Relaxed structures: P63/mmc PtSb(10-10) on Fm-3m Al(100)

2 cells of PtSb(10-10) on 6 of Al(100), with [0001] along [011]; the film is strained by +1.9% and +1.4% in the plane and −1.7% along its normal. The learned potential PET-MAD placed the film on the substrate, for up to three pairs of terminations. DFT then relaxed up to 6 Å on each side of the interface, with the rest of the substrate held and the rest of the film rigid, and the same atoms of each slab alone.

The interface (36 Al, 16 Pt and 16 Sb atoms), relaxed in r2SCAN+rVV10:
68
Lattice="5.6254 0 0 0 8.4381 0 0 0 38.4" pbc="T T F"
Al 1.404 1.403 6.903
Al 4.217 1.403 6.903
Al 1.404 4.216 6.903
Al 4.217 4.216 6.903
Al 1.404 7.028 6.903
Al 4.217 7.028 6.903
Al 2.81 2.811 8.933
Al 5.623 2.811 8.933
Al 2.81 5.624 8.933
Al 5.623 5.624 8.933
Al 2.81 8.436 8.933
Al 5.623 8.436 8.933
Al 1.406 1.406 10.947
Al 4.219 1.406 10.947
Al 1.406 4.219 10.947
Al 4.219 4.219 10.947
Al 1.406 7.032 10.947
Al 4.219 7.032 10.947
Al 2.819 5.627 12.891
Al 2.828 0.018 12.981
Al 5.62 0.014 12.988
Al 2.827 2.797 12.981
Al 5.62 2.801 12.988
Al 0.021 5.626 12.965
Al 1.363 1.409 14.897
Al 1.512 4.244 14.916
Al 4.22 4.254 14.892
Al 1.512 7.012 14.916
Al 4.22 7.002 14.891
Al 4.021 1.409 15.152
Al 0.039 2.967 16.694
Al 0.037 8.29 16.694
Al 1.292 5.63 17.236
Al 4.202 5.63 17.248
Pt 3.991 1.412 17.8
Al 2.39 3.248 18.12
Al 2.39 8.014 18.12
Pt 2.784 5.632 19.235
Pt 5.615 5.632 19.369
Sb 5.463 3.033 19.466
Sb 5.464 8.232 19.466
Pt 1.905 1.413 20.083
Sb 3.002 3.616 21.178
Sb 3.002 7.65 21.178
Sb 0.2 5.634 22.189
Sb 0.348 1.415 22.432
Pt 1.601 3.616 23.496
Pt 4.435 3.557 23.465
Pt 1.601 7.653 23.496
Pt 4.435 7.712 23.465
Sb 3.054 1.415 24.651
Sb 3.054 5.634 24.651
Sb 0.242 3.525 25.874
Sb 0.242 7.744 25.874
Pt 1.641 1.414 27.018
Pt 4.465 1.416 27.017
Pt 1.641 5.633 27.018
Pt 4.465 5.635 27.017
Sb 3.053 3.523 28.134
Sb 3.053 7.742 28.134
Sb 0.243 1.412 29.455
Sb 0.243 5.631 29.455
Pt 1.661 3.517 30.437
Pt 4.445 3.522 30.433
Pt 1.661 7.736 30.437
Pt 4.445 7.741 30.433
Sb 3.056 1.413 31.611
Sb 3.056 5.632 31.611

The strained slab of P63/mmc PtSb(10-10) alone (16 Pt and 16 Sb atoms), relaxed in r2SCAN+rVV10:
32
Lattice="5.6254 0 0 0 8.4381 0 0 0 25.92" pbc="T T F"
Sb 0.211 3.53 6.61
Sb 0.211 7.749 6.61
Pt 1.605 1.421 7.774
Pt 4.442 1.42 7.774
Pt 1.605 5.64 7.774
Pt 4.442 5.639 7.775
Sb 3.023 3.53 8.736
Sb 3.023 7.749 8.736
Sb 0.211 1.422 10.104
Sb 0.211 5.641 10.104
Pt 1.628 3.531 11.186
Pt 4.418 3.532 11.185
Pt 1.629 7.75 11.185
Pt 4.418 7.751 11.185
Sb 3.023 1.423 12.35
Sb 3.023 5.642 12.35
Sb 0.211 3.532 13.573
Sb 0.211 7.752 13.573
Pt 1.61 1.421 14.717
Pt 4.434 1.423 14.715
Pt 1.61 5.641 14.717
Pt 4.434 5.642 14.715
Sb 3.022 3.53 15.833
Sb 3.022 7.75 15.833
Sb 0.212 1.419 17.154
Sb 0.212 5.638 17.154
Pt 1.63 3.524 18.136
Pt 4.414 3.529 18.132
Pt 1.63 7.743 18.136
Pt 4.414 7.748 18.132
Sb 3.025 1.42 19.31
Sb 3.025 5.639 19.31
